Relaxed point defects in Sr12O16CsTl6Na (P3m1)

Each is one defect in a periodic cell, named by the atoms that it adds and removes. Nearby atoms may have rearranged, and its site needn't be the most stable one. Unless it was free, the lattice is the bulk crystal's, which may come from another functional.

One interstitial O atom (Cs3Na3O49Sr36Tl18, charge -3, atomic moments summing to 0.4 μB), relaxed in r2SCAN+rVV10:
109
Lattice="10.8481 6.2632 0 0 12.5263 0 0 0 15.5717" pbc="T T T"
O 0.018 2.078 1.42
O 1.816 5.228 1.44
O 3.608 8.33 1.432
O 1.81 11.502 1.421
O 5.437 11.484 1.441
O 9.021 11.482 1.434
O 9.047 17.747 1.431
O 5.398 5.212 1.481
O 7.221 8.32 1.451
O 3.636 14.624 1.496
O 7.214 14.594 1.48
O 10.817 14.618 1.451
Sr 3.629 10.42 2.896
Sr 10.841 10.454 2.896
Sr 1.745 7.338 2.956
Sr 9.06 7.308 2.96
Sr 7.229 10.364 2.957
Sr 0.016 10.452 2.96
Sr 1.847 13.591 2.969
Sr 7.222 16.692 3.015
Sr 3.635 4.179 3.055
Sr 5.441 7.252 3.059
Sr 5.441 13.582 3.058
Sr 9.003 13.61 3.059
O 1.728 3.183 4.334
O 7.365 6.231 4.306
O 3.466 6.322 4.331
O 1.869 9.444 4.333
O 5.35 9.386 4.348
O 9.115 9.417 4.331
O 3.625 12.427 4.334
O 7.215 12.359 4.331
O 10.807 12.462 4.347
O 9.084 15.787 4.305
O 0.063 12.558 4.354
O 5.472 15.684 4.49
Tl 1.755 5.221 5.814
Tl 3.595 8.341 5.818
Tl 10.825 8.413 5.813
Tl 1.856 11.429 5.81
Tl 5.404 11.435 5.818
Tl 9.024 11.464 5.813
Tl 8.986 17.711 5.798
Tl 5.513 5.087 6.233
Tl 7.163 14.739 6.258
Cs 3.518 2.031 6.424
Cs 7.226 8.309 6.458
Cs 10.814 14.628 6.456
O 5.864 15.9 7.99
Tl 3.863 4.116 9.353
Tl 5.485 13.782 9.377
Tl 1.886 1.092 9.692
Tl 1.859 7.282 9.674
Tl 5.404 7.299 9.666
Tl 9.041 7.295 9.678
Tl -0.001 10.447 9.676
Tl 7.221 10.491 9.667
Tl 9.033 13.557 9.671
Na 7.153 16.651 9.746
Na 0.04 4.124 9.963
Na 3.597 10.497 9.965
O 0.03 6.235 11.117
O 7.208 6.274 11.117
O 1.791 9.399 11.13
O 5.411 9.443 11.127
O 9.029 9.38 11.124
O 9.036 15.635 11.12
O 5.441 15.667 11.139
O 1.702 3.04 11.208
O 10.76 6.217 11.195
O 3.63 6.386 11.205
O 3.488 12.487 11.201
O 7.339 12.49 11.2
Sr 3.606 2.084 12.483
Sr 1.84 5.182 12.509
Sr 5.405 5.213 12.526
Sr 7.207 8.359 12.532
Sr 5.407 11.534 12.513
Sr 7.215 14.606 12.529
Sr 10.842 14.593 12.534
Sr 8.977 5.183 12.556
Sr 10.816 8.315 12.581
Sr 3.611 8.396 12.58
Sr 1.762 11.48 12.58
Sr 9.073 11.456 12.576
O 3.618 4.174 14.045
O 1.794 1.038 14.078
O 0.008 4.163 14.078
O 7.202 4.16 14.064
O 1.798 7.308 14.052
O 5.42 7.31 14.056
O 8.994 7.29 14.064
O 7.227 10.432 14.05
O 3.608 10.455 14.08
O 5.424 13.575 14.051
O 9.04 13.566 14.054
O 10.812 16.672 14.064
Sr 1.826 3.132 15.538
Sr 10.833 6.254 15.545
Sr 1.793 9.392 15.542
Sr 5.422 9.386 15.542
Sr 9.028 9.382 15.539
Sr 3.625 12.541 15.538
Sr 10.838 12.529 15.541
Sr 5.411 3.126 15.558
Sr 7.211 6.247 15.564
Sr 3.612 6.257 15.559
Sr 7.228 12.524 15.562
Sr 9.016 15.647 15.564

One interstitial Cs atom (Cs4Na3O48Sr36Tl18, charge +1), relaxed in r2SCAN+rVV10:
109
Lattice="10.8481 6.2632 0 0 12.5263 0 0 0 15.5717" pbc="T T T"
Sr 3.583 6.291 0.012
Sr 7.196 6.295 0.01
Sr 10.808 6.276 0.009
Sr 1.764 9.412 0.009
Sr 5.389 9.42 0
Sr 8.997 9.402 0.005
Sr 7.194 12.55 -0.001
Sr 10.821 12.557 0.002
Sr 8.998 15.675 0.001
O 3.588 2.105 1.502
O 1.81 5.249 1.462
O 9.02 5.249 1.485
O 5.375 5.257 1.476
O 10.823 8.333 1.462
O 3.579 8.353 1.486
O 7.196 8.372 1.513
O 1.748 11.505 1.477
O 5.402 11.515 1.479
O 8.994 11.509 1.471
O 7.19 14.616 1.481
O 10.813 14.634 1.51
Sr 0.024 4.16 2.83
Sr 7.193 4.221 2.898
Sr 3.556 10.45 2.898
Sr 1.791 1.059 2.98
Sr 3.593 4.183 2.981
Sr 1.771 7.338 2.988
Sr 5.405 7.344 3.007
Sr 8.994 7.324 2.988
Sr 7.195 10.454 2.981
Sr 5.383 13.592 2.98
Sr 9.007 13.595 2.981
Sr 10.804 16.696 3.007
O 0.003 6.173 4.307
O 9.12 9.435 4.309
O 1.716 3.183 4.377
O 5.458 3.205 4.365
O 7.199 6.215 4.401
O 3.589 6.282 4.418
O 10.819 6.275 4.417
O 1.833 9.447 4.401
O 5.305 9.475 4.381
O 3.569 12.459 4.365
O 7.213 12.538 4.431
O 8.91 15.72 4.383
Tl 9.345 11.305 5.608
Tl 5.211 11.431 5.744
Tl 7.168 14.823 5.744
Tl 0.004 2.077 5.848
Tl 1.813 5.22 5.848
Tl 8.956 5.244 5.87
Tl 5.437 5.263 5.865
Tl 3.553 8.409 5.868
Tl 1.774 11.449 5.863
Cs 3.526 2.14 6.392
Cs 7.2 8.415 6.503
Cs 10.774 14.61 6.502
Tl 7.579 12.325 7.567
Cs 5.234 13.681 9.396
Tl 1.704 1.036 9.742
Tl 3.576 4.276 9.742
Tl 1.788 7.347 9.706
Tl 5.39 7.321 9.705
Tl 8.995 7.302 9.704
Tl 10.82 16.724 9.705
Tl 7.22 10.354 9.88
Tl 9.106 13.624 9.879
Na 7.192 4.259 10.02
Na 3.524 10.433 10.021
Na 10.818 10.455 9.995
O 1.761 3.16 11.146
O 7.204 6.315 11.148
O 1.75 9.394 11.147
O 5.37 3.29 11.186
O 3.569 6.313 11.185
O 10.783 6.28 11.182
O 5.395 9.417 11.162
O 9.002 9.401 11.168
O 3.451 12.496 11.187
O 7.298 12.49 11.205
O 10.822 12.557 11.167
O 9.007 15.673 11.164
Sr 3.571 2.116 12.559
Sr 1.772 5.239 12.613
Sr 8.991 5.235 12.617
Sr 5.385 5.263 12.622
Sr 3.579 8.388 12.618
Sr 7.193 8.361 12.625
Sr 10.814 8.371 12.611
Sr 1.749 11.494 12.622
Sr 5.367 11.526 12.585
Sr 7.164 14.643 12.589
Sr 10.821 14.643 12.624
Sr 9.024 11.493 12.653
O 1.768 1.068 14.076
O 3.575 4.199 14.077
O 7.195 4.202 14.092
O 1.773 7.335 14.078
O 8.998 7.324 14.077
O 5.391 7.351 14.094
O 10.827 10.448 14.105
O 3.577 10.46 14.091
O 7.19 10.456 14.084
O 5.378 13.593 14.06
O 9.005 13.598 14.082
O 10.792 16.707 14.094
Sr 1.796 3.139 15.549
Sr 5.381 3.149 15.556
Sr 3.575 12.555 15.561

One interstitial Cs atom (Cs4Na3O48Sr36Tl18, charge +2, atomic moments summing to 0.8 μB), loosely relaxed in r2SCAN+rVV10:
109
Lattice="10.8481 6.2632 0 0 12.5263 0 0 0 15.5717" pbc="T T T"
Sr 3.581 6.295 0.015
Sr 7.192 6.291 0.013
Sr 10.804 6.277 0.014
Sr 1.766 9.416 0.012
Sr 9.001 9.397 0.002
Sr 10.826 12.558 0.002
O 3.584 2.106 1.517
O 1.813 5.25 1.477
O 9.018 5.248 1.5
O 5.372 5.257 1.491
O 10.823 8.33 1.478
O 3.579 8.355 1.5
O 7.197 8.364 1.512
O 1.748 11.507 1.491
O 5.396 11.513 1.473
O 8.996 11.507 1.457
O 7.19 14.622 1.474
O 10.82 14.638 1.511
Sr 0.029 4.158 2.823
Sr 7.192 4.218 2.911
Sr 7.184 10.446 2.933
Sr 3.559 10.451 2.911
Sr 9.01 13.607 2.932
Sr 1.794 1.05 2.995
Sr 3.602 4.183 2.996
Sr 1.777 7.339 2.996
Sr 5.404 7.342 3.019
Sr 8.996 7.318 2.996
Sr 5.388 13.589 2.957
Sr 10.806 16.7 3.019
O 9.102 9.463 4.316
O 10.818 12.437 4.315
O 1.715 3.183 4.384
O 5.488 3.168 4.4
O 7.2 6.215 4.411
O 3.588 6.277 4.443
O 10.822 6.278 4.442
O 1.833 9.445 4.411
O 5.322 9.5 4.401
O 3.615 12.451 4.402
O 7.242 12.52 4.377
O 8.897 15.692 4.401
Tl 9.243 11.364 5.505
Tl 5.304 11.462 5.735
Tl 7.188 14.727 5.733
Tl 0.004 2.1 5.859
Tl 1.794 5.208 5.857
Tl 5.455 5.25 5.878
Tl 8.95 5.234 5.883
Tl 3.557 8.419 5.882
Tl 1.794 11.439 5.878
Cs 3.53 2.137 6.401
Cs 7.202 8.405 6.51
Cs 10.785 14.612 6.509
Tl 7.686 12.267 7.645
Cs 5.262 13.665 9.379
Tl 1.711 1.042 9.733
Tl 3.573 4.265 9.733
Tl 5.395 7.303 9.691
Tl 8.99 7.292 9.692
Tl 1.795 7.358 9.692
Tl 10.839 16.73 9.692
Tl 7.21 10.394 9.922
Tl 9.07 13.614 9.921
Na 7.18 4.258 10.014
Na 3.52 10.443 10.015
Na 10.819 10.456 9.988
O 1.747 3.167 11.142
O 7.202 6.312 11.138
O 1.751 9.396 11.138
O 5.419 9.449 11.13
O 8.97 9.425 11.142
O 10.789 12.572 11.143
O 8.991 15.635 11.131
O 5.365 3.281 11.18
O 3.565 6.321 11.17
O 10.773 6.28 11.169
O 3.457 12.505 11.179
O 7.296 12.491 11.218
Sr 3.559 2.122 12.552
Sr 1.773 5.243 12.607
Sr 8.988 5.236 12.612
Sr 5.377 5.263 12.615
Sr 3.575 8.389 12.613
Sr 7.188 8.356 12.627
Sr 10.81 8.37 12.607
Sr 1.747 11.502 12.614
Sr 5.354 11.54 12.601
Sr 7.147 14.646 12.603
Sr 10.822 14.651 12.627
Sr 9.017 11.496 12.675
O 1.759 1.071 14.073
O 3.568 4.204 14.074
O 7.192 4.2 14.084
O 1.77 7.34 14.067
O 8.992 7.323 14.067
O 5.387 7.356 14.086
O 3.576 10.463 14.083
O 7.187 10.454 14.082
O 10.825 10.452 14.097
O 5.369 13.6 14.059
O 9.006 13.601 14.08
O 10.787 16.709 14.086
Sr 1.794 3.138 15.547
Sr 5.376 3.152 15.563
Sr 5.382 9.419 15.567
Sr 3.572 12.558 15.565
Sr 7.185 12.554 15.561
Sr 8.997 15.681 15.567

One interstitial Na atom (Cs3Na4O48Sr36Tl18, charge +1), relaxed in r2SCAN+rVV10:
109
Lattice="10.8481 6.2632 0 0 12.5263 0 0 0 15.5717" pbc="T T T"
Sr 0.001 12.522 -0.001
O 0.001 2.071 1.457
O 1.826 5.233 1.46
O 5.403 5.226 1.46
O 9.055 5.227 1.459
O 0.002 8.349 1.485
O 3.622 8.328 1.458
O 7.232 8.347 1.486
O 1.796 11.489 1.46
O 5.446 11.488 1.459
O 9.024 11.498 1.459
O 3.615 14.611 1.485
O 7.229 14.589 1.459
Sr 0 4.2 2.886
Sr 3.64 10.424 2.886
Sr 7.21 16.687 2.885
Sr 1.819 1.05 2.974
Sr 3.61 4.156 2.992
Sr 1.798 7.32 2.993
Sr 5.441 7.308 2.994
Sr 9.03 7.312 2.973
Sr -0.001 10.423 2.972
Sr 7.24 10.42 2.992
Sr 5.406 13.572 2.993
Sr 9.052 13.584 2.994
O 1.712 3.177 4.364
O 0 6.194 4.376
O 7.241 6.157 4.361
O 3.616 6.26 4.406
O 5.366 9.428 4.377
O 9.136 9.438 4.361
O 1.895 9.454 4.36
O 3.608 12.42 4.361
O 0.001 12.523 4.4
O 7.233 12.525 4.405
O 5.484 15.691 4.376
O 8.952 15.717 4.364
Tl 0 2.24 5.731
Tl 8.905 5.141 5.732
Tl 1.942 11.404 5.729
Tl 1.767 5.225 5.847
Tl 5.439 5.181 5.843
Tl 3.641 8.382 5.844
Tl 5.408 11.444 5.845
Tl 9.08 11.487 5.843
Tl 7.206 14.644 5.846
Cs 7.245 8.342 6.486
Cs 0 8.37 6.486
Cs 3.598 14.602 6.485
Na 0.004 12.521 7.701
Tl 3.649 4.189 9.679
Tl 1.808 7.273 9.682
Tl 5.397 7.324 9.677
Tl 7.205 10.451 9.678
Tl 9.044 13.537 9.681
Tl 5.455 13.587 9.681
Tl 8.972 7.346 9.795
Tl 0.003 10.354 9.792
Tl 1.88 13.609 9.795
Na 0.001 4.159 9.951
Na 3.605 10.444 9.954
Na 7.246 16.708 9.952
O 1.822 3.104 11.123
O 0.002 6.244 11.112
O 7.251 6.285 11.123
O 1.779 9.396 11.127
O 5.412 9.401 11.114
O 9.029 9.368 11.127
O 3.601 12.547 11.125
O 5.439 15.665 11.115
O 9.073 15.661 11.126
O 3.618 6.262 11.153
O 0.001 12.522 11.176
O 7.234 12.523 11.152
Sr 0.004 2.083 12.608
Sr 1.811 5.21 12.582
Sr 5.435 5.226 12.581
Sr 9.04 5.221 12.611
Sr 0.002 8.321 12.585
Sr 3.609 8.352 12.582
Sr 7.212 8.358 12.584
Sr 1.81 11.483 12.611
Sr 5.419 11.488 12.582
Sr 9.041 11.475 12.582
Sr 3.637 14.623 12.584
Sr 7.244 14.613 12.58
O 3.624 4.174 14.048
O 7.229 10.435 14.047
O 5.427 13.575 14.049
O 0 4.173 14.059
O 1.808 7.302 14.051
O 5.423 7.31 14.051
O 9.033 7.313 14.059
O 0 10.425 14.056
O 3.618 10.436 14.058
O 1.818 13.575 14.06
O 9.044 13.566 14.052
O 7.232 16.697 14.058
Sr 1.816 3.133 15.559
Sr 0.002 6.265 15.557
Sr 3.617 6.261 15.569
Sr 7.231 6.264 15.559
Sr 1.807 9.39 15.559
Sr 5.43 9.393 15.558
Sr 9.033 9.396 15.563
Sr 3.621 12.528 15.559
Sr 7.232 12.523 15.566
Sr 5.421 15.654 15.561
Sr 9.043 15.654 15.562

One interstitial Sr atom (Cs3Na3O48Sr37Tl18, charge +2), relaxed in r2SCAN+rVV10:
109
Lattice="10.8481 6.2632 0 0 12.5263 0 0 0 15.5717" pbc="T T T"
Sr 0.017 0.011 0.045
Sr 1.831 3.144 0.036
Sr 0.021 6.28 0.032
Sr 3.632 6.269 0.037
Sr 7.252 6.28 0.032
Sr 1.828 9.385 0.039
Sr 5.448 9.4 0.028
Sr 9.045 9.41 0.04
Sr 3.642 12.54 0.039
Sr 7.245 12.54 0.038
Sr 5.438 15.661 0.027
Sr 9.062 15.663 0.027
O 0.02 2.086 1.501
O 3.632 2.098 1.528
O 1.846 5.244 1.502
O 5.424 5.235 1.499
O 3.647 8.333 1.505
O 0.02 8.365 1.535
O 7.253 8.363 1.536
O 1.816 11.498 1.498
O 5.468 11.498 1.501
O 9.04 11.515 1.504
O 7.249 14.605 1.502
O 9.075 17.761 1.509
Sr 0.021 4.226 2.922
Sr 7.214 4.165 2.905
Sr 3.671 10.431 2.921
Sr 3.632 4.174 3.026
Sr 1.823 7.329 3.034
Sr 5.464 7.321 3.031
Sr 9.06 7.336 3
Sr 0.038 10.441 3.003
Sr 7.261 10.44 3.037
Sr 1.835 13.584 3.014
Sr 5.432 13.582 3.022
Sr 9.075 13.594 3.032
O 1.752 3.196 4.387
O 0.024 6.214 4.428
O 7.273 6.16 4.407
O 5.393 9.437 4.425
O 1.922 9.454 4.398
O 9.15 9.461 4.399
O 3.647 12.446 4.382
O 5.498 15.698 4.432
O 8.972 15.745 4.408
O 0.011 0.006 4.458
O 3.649 6.271 4.455
O 7.259 12.55 4.454
Tl 8.899 5.14 5.662
Tl 0.034 2.331 5.755
Tl 2.039 11.39 5.752
Tl 5.443 5.19 5.898
Tl 1.794 5.261 5.892
Tl 3.682 8.387 5.897
Tl 5.455 11.449 5.889
Tl 9.106 11.521 5.896
Tl 7.22 14.645 5.902
Cs 3.636 2.099 6.459
Cs 0.032 8.397 6.526
Cs 7.282 8.359 6.528
Tl 10.698 18.7 7.647
Tl 3.665 4.21 9.727
Tl 1.811 7.259 9.718
Tl 5.414 7.325 9.718
Tl 7.2 10.462 9.722
Tl 9.053 13.547 9.715
Tl 5.481 13.593 9.726
Tl 8.926 7.399 9.866
Tl 0.026 10.288 9.866
Sr 1.854 13.592 9.881
Na 7.273 4.199 10.009
Na 3.649 10.367 10.016
Na 10.803 10.485 10.015
O 1.8 3.09 11.108
O 3.581 12.535 11.11
O 3.63 6.238 11.18
O 0.003 6.263 11.16
O 7.262 6.291 11.186
O 1.812 9.38 11.19
O 5.433 9.391 11.163
O 9.032 9.399 11.192
O 0.065 12.562 11.174
O 7.219 12.55 11.181
O 5.447 15.669 11.152
O 9.081 15.666 11.183
Sr 1.815 5.203 12.62
Sr 5.453 5.228 12.629
Sr 0.014 8.323 12.643
Sr 3.629 8.339 12.635
Sr 7.217 8.376 12.646
Sr 5.419 11.49 12.62
Sr 9.037 11.495 12.633
Sr 7.258 14.634 12.632
Sr 9.073 17.76 12.646
Sr 3.66 2.113 12.652
Sr 10.843 8.375 12.691
Sr 1.827 11.46 12.688
O 0.008 4.19 14.103
O 3.634 4.173 14.082
O 7.253 4.189 14.099
O 1.822 7.302 14.089
O 5.439 7.311 14.097
O 9.05 7.32 14.1
O 0.02 10.438 14.102
O 3.633 10.439 14.103
O 7.238 10.453 14.093
O 1.835 13.582 14.093
O 5.431 13.582 14.079
O 9.056 13.576 14.095

One interstitial Sr atom (Cs3Na3O48Sr37Tl18, charge +3, atomic moments summing to 0.8 μB), relaxed in r2SCAN+rVV10:
109
Lattice="10.8481 6.2632 0 0 12.5263 0 0 0 15.5717" pbc="T T T"
Sr 1.839 3.15 0.039
Sr 5.435 3.139 0.022
Sr 0.017 6.279 0.033
Sr 3.636 6.271 0.039
Sr 7.241 6.279 0.027
Sr 1.832 9.386 0.034
Sr 5.45 9.4 0.034
Sr 9.045 9.418 0.032
Sr 0.023 12.537 0.038
Sr 3.646 12.54 0.033
Sr 7.252 12.534 0.041
Sr 9.061 15.654 0.027
O 0.018 2.091 1.495
O 5.416 5.236 1.512
O 1.844 5.251 1.518
O 3.642 8.335 1.522
O 0.022 8.357 1.54
O 7.252 8.363 1.54
O 1.822 11.495 1.497
O 5.467 11.498 1.518
O 9.041 11.509 1.522
O 3.639 14.623 1.537
O 7.242 14.596 1.51
O 9.068 17.76 1.498
Sr 0.022 4.224 2.932
Sr 3.67 10.43 2.93
Sr 7.201 16.683 2.894
Sr 1.833 1.061 2.979
Sr 3.623 4.174 3.034
Sr 5.457 7.323 3.037
Sr 9.056 7.333 2.972
Sr 0.03 10.437 2.968
Sr 7.259 10.435 3.048
Sr 5.429 13.576 3.036
Sr 9.068 13.588 3.036
Sr 1.82 7.331 3.051
O 1.73 3.166 4.42
O 5.49 3.169 4.439
O 0.019 6.213 4.443
O 7.283 6.154 4.405
O 5.389 9.436 4.446
O 9.173 9.428 4.428
O 1.902 9.496 4.432
O 3.602 12.44 4.42
O 0.012 12.527 4.421
O 8.972 15.755 4.407
O 3.642 6.27 4.478
O 7.253 12.541 4.479
Tl 8.901 5.138 5.608
Tl 0.036 2.247 5.732
Tl 1.955 11.44 5.72
Tl 5.432 5.184 5.908
Tl 1.776 5.258 5.913
Tl 3.677 8.398 5.917
Tl 5.442 11.436 5.913
Tl 9.113 11.511 5.914
Tl 7.206 14.637 5.91
Cs 3.638 2.1 6.475
Cs 7.288 8.348 6.538
Cs 0.026 8.399 6.539
Tl 10.604 18.642 7.645
Tl 3.674 4.211 9.719
Tl 1.812 7.254 9.709
Tl 5.411 7.341 9.705
Tl 7.191 10.465 9.706
Tl 9.063 13.538 9.704
Tl 5.486 13.6 9.721
Tl 8.986 7.38 9.906
Tl 0.039 10.338 9.901
Sr 1.851 13.593 9.866
Na 3.65 10.389 10.01
Na 10.835 10.488 10.012
Na 7.275 16.723 9.997
O 1.809 3.08 11.103
O 5.461 3.152 11.148
O 3.573 12.545 11.099
O 0.066 0.037 11.187
O 3.638 6.247 11.169
O 0.008 6.264 11.153
O 7.302 6.305 11.152
O 1.795 9.41 11.168
O 5.432 9.396 11.153
O 9.052 9.369 11.16
O 7.231 12.548 11.17
O 9.111 15.688 11.156
Sr 1.824 5.21 12.614
Sr 5.457 5.232 12.624
Sr 0.022 8.321 12.644
Sr 3.629 8.344 12.629
Sr 7.221 8.381 12.644
Sr 5.422 11.498 12.613
Sr 9.046 11.492 12.629
Sr 3.673 14.641 12.643
Sr 7.261 14.632 12.623
Sr 0.009 2.117 12.703
Sr 1.84 11.472 12.702
Sr 9.076 17.762 12.664
O 1.842 1.065 14.094
O 0.017 4.193 14.1
O 3.639 4.18 14.075
O 1.826 7.305 14.086
O 5.441 7.319 14.084
O 9.051 7.322 14.101
O 0.021 10.437 14.101
O 3.641 10.438 14.1
O 7.24 10.452 14.083
O 5.444 13.585 14.078
O 9.057 13.574 14.084
O 7.257 16.713 14.091

One interstitial Sr atom (Cs3Na3O48Sr37Tl18, charge +1, atomic moments summing to 0.4 μB), loosely relaxed in r2SCAN+rVV10:
109
Lattice="10.8481 6.2632 0 0 12.5263 0 0 0 15.5717" pbc="T T T"
Sr 1.831 3.141 0.04
Sr 0.019 6.283 0.029
Sr 3.634 6.269 0.037
Sr 7.255 6.275 0.043
Sr 1.82 9.392 0.049
Sr 5.451 9.399 0.027
Sr 9.046 9.4 0.05
Sr 3.639 12.537 0.041
Sr 7.249 12.537 0.037
Sr 5.45 15.67 0.036
Sr 9.063 15.667 0.042
Sr 0.019 0.011 0.06
O 0.019 2.086 1.497
O 1.84 5.24 1.487
O 5.425 5.232 1.495
O 3.642 8.336 1.487
O 0.014 8.365 1.528
O 7.252 8.353 1.529
O 1.817 11.496 1.495
O 5.463 11.496 1.487
O 9.042 11.507 1.488
O 3.644 14.628 1.514
O 7.247 14.605 1.496
O 9.072 17.76 1.511
Sr 0.016 4.217 2.92
Sr 3.662 10.428 2.918
Sr 7.222 16.694 2.942
Sr 3.632 4.178 3.022
Sr 1.81 7.325 3.026
Sr 5.454 7.318 3.033
Sr 7.251 10.428 3.027
Sr 1.841 13.586 3.012
Sr 5.438 13.579 3.021
Sr 9.068 13.587 3.033
Sr 9.057 7.304 3.057
Sr 0.009 10.451 3.058
O 1.756 3.206 4.374
O 0.018 6.205 4.419
O 7.219 6.191 4.391
O 3.619 6.277 4.423
O 1.924 9.425 4.375
O 5.384 9.436 4.416
O 9.126 9.478 4.377
O 3.659 12.443 4.369
O 7.252 12.519 4.427
O 0.071 12.561 4.433
O 5.481 15.688 4.424
O 8.974 15.68 4.391
Tl 0.019 2.312 5.73
Tl 2.017 11.389 5.727
Tl 8.65 4.995 5.898
Tl 5.395 5.185 5.903
Tl 1.78 5.254 5.887
Tl 3.669 8.385 5.883
Tl 5.44 11.439 5.884
Tl 9.098 11.511 5.885
Tl 7.192 14.608 5.904
Cs 3.618 2.088 6.455
Cs 7.278 8.338 6.515
Cs 0.017 8.402 6.512
Tl 10.825 6.252 7.577
Tl 3.668 4.216 9.725
Tl 1.815 7.281 9.718
Tl 5.431 7.331 9.717
Tl 7.218 10.456 9.719
Tl 5.487 13.592 9.727
Tl 9.068 13.562 9.715
Tl 8.967 7.388 9.837
Tl 0.035 10.332 9.835
Sr 1.879 13.609 9.935
Na 7.277 4.201 10.001
Na 3.65 10.4 10.008
Na 10.833 10.485 10.008
O 1.817 3.118 11.145
O 3.611 12.537 11.146
O 3.64 6.246 11.177
O 0.01 6.272 11.162
O 7.265 6.287 11.181
O 1.825 9.386 11.192
O 5.439 9.395 11.161
O 9.044 9.411 11.194
O 0.073 12.567 11.202
O 7.232 12.555 11.177
O 5.453 15.673 11.159
O 9.079 15.671 11.18
Sr 1.823 5.212 12.62
Sr 5.459 5.234 12.632
Sr 0.018 8.337 12.633
Sr 3.635 8.344 12.632
Sr 7.23 8.371 12.634
Sr 5.429 11.495 12.62
Sr 9.046 11.498 12.632
Sr 7.264 14.635 12.632
Sr 9.08 17.766 12.64
Sr 10.841 8.38 12.699
Sr 1.83 11.458 12.698
Sr 3.678 14.649 12.668
O 0.013 4.195 14.105
O 3.639 4.178 14.088
O 7.259 4.19 14.094
O 1.824 7.311 14.087
O 5.447 7.314 14.094
O 9.051 7.319 14.104
O 0.018 10.439 14.105
O 3.641 10.438 14.103
O 7.247 10.448 14.089
O 1.843 13.587 14.091
O 5.439 13.585 14.088
O 9.061 13.583 14.093

One interstitial Tl atom (Cs3Na3O48Sr36Tl19, charge +3), relaxed in r2SCAN+rVV10:
109
Lattice="10.8481 6.2632 0 0 12.5263 0 0 0 15.5717" pbc="T T T"
Sr 3.619 6.262 -0.001
O 0.001 2.082 1.446
O 1.806 11.483 1.449
O 9.043 17.745 1.445
O 1.83 5.243 1.481
O 5.395 5.224 1.482
O 0.001 8.34 1.495
O 3.626 8.322 1.483
O 7.225 8.354 1.497
O 5.453 11.487 1.484
O 9.02 11.504 1.481
O 3.625 14.617 1.495
O 7.223 14.582 1.481
Sr 1.822 1.054 2.909
Sr 0 4.219 2.876
Sr 9.025 7.313 2.912
Sr 3.655 10.415 2.878
Sr 7.193 16.678 2.877
Sr 10.844 16.683 2.909
Sr 3.606 4.16 3.007
Sr 1.799 7.322 3.007
Sr 5.441 7.304 3.007
Sr 7.243 10.422 3.007
Sr 5.405 13.569 3.008
Sr 9.048 13.584 3.008
O 0.005 12.523 4.329
O 1.681 3.141 4.387
O 5.477 3.162 4.405
O 7.287 6.148 4.385
O 0 6.199 4.406
O 3.615 6.262 4.444
O 5.368 9.425 4.41
O 9.167 9.401 4.385
O 1.876 9.503 4.39
O 3.555 12.411 4.39
O 7.231 12.525 4.444
O 8.967 15.759 4.387
Tl 0.001 2.197 5.639
Tl 1.891 11.433 5.629
Tl 8.942 17.686 5.641
Tl 1.756 5.24 5.88
Tl 5.429 5.164 5.874
Tl 3.66 8.383 5.879
Tl 5.417 11.426 5.88
Tl 9.089 11.503 5.873
Tl 7.186 14.646 5.879
Cs 3.561 2.058 6.514
Cs 7.284 8.32 6.512
Cs 10.845 14.674 6.513
Tl 0.002 12.524 7.699
Tl 3.677 4.195 9.659
Tl 1.803 7.244 9.662
Tl 5.378 7.347 9.657
Tl 7.175 10.459 9.657
Tl 9.052 13.507 9.659
Tl 5.476 13.607 9.661
Na 0.006 4.141 9.945
Tl 8.996 7.332 9.859
Tl 0.003 10.373 9.851
Na 3.59 10.455 9.948
Tl 1.868 13.601 9.852
Na 7.265 16.714 9.946
O 1.816 3.063 11.1
O 0.003 6.232 11.093
O 3.621 6.262 11.134
O 7.295 6.3 11.093
O 9.04 9.322 11.093
O 1.749 9.423 11.1
O 5.403 9.407 11.094
O 7.235 12.523 11.134
O 3.564 12.563 11.101
O 5.452 15.671 11.094
O 9.105 15.685 11.1
O 0 -0.001 11.207
Sr 0.004 2.09 12.645
Sr 1.813 5.207 12.571
Sr 5.437 5.224 12.573
Sr 0.003 8.306 12.592
Sr 3.605 8.354 12.572
Sr 7.2 8.368 12.59
Sr 1.815 11.48 12.644
Sr 5.416 11.489 12.574
Sr 9.042 11.469 12.572
Sr 3.655 14.633 12.59
Sr 7.246 14.615 12.571
Sr 9.038 17.742 12.646
O 3.628 4.181 14.035
O 1.81 7.292 14.036
O 5.416 7.314 14.032
O 7.223 10.441 14.032
O 5.437 13.577 14.035
O 9.04 13.555 14.035
O 1.828 1.055 14.062
O 0.002 4.18 14.054
O 9.024 7.317 14.061
O 0.001 10.415 14.06
O 3.622 10.433 14.055
O 7.228 16.697 14.055
Sr 1.824 3.145 15.557
Sr 5.419 3.127 15.558
Sr 0 6.268 15.557
Sr 7.213 6.268 15.556
Sr 1.813 9.374 15.556
Sr 5.432 9.391 15.558
Sr 9.026 9.408 15.557
Sr 0.002 12.523 15.558
Sr 3.637 12.529 15.555
Sr 7.231 12.522 15.569
Sr 9.037 15.636 15.556
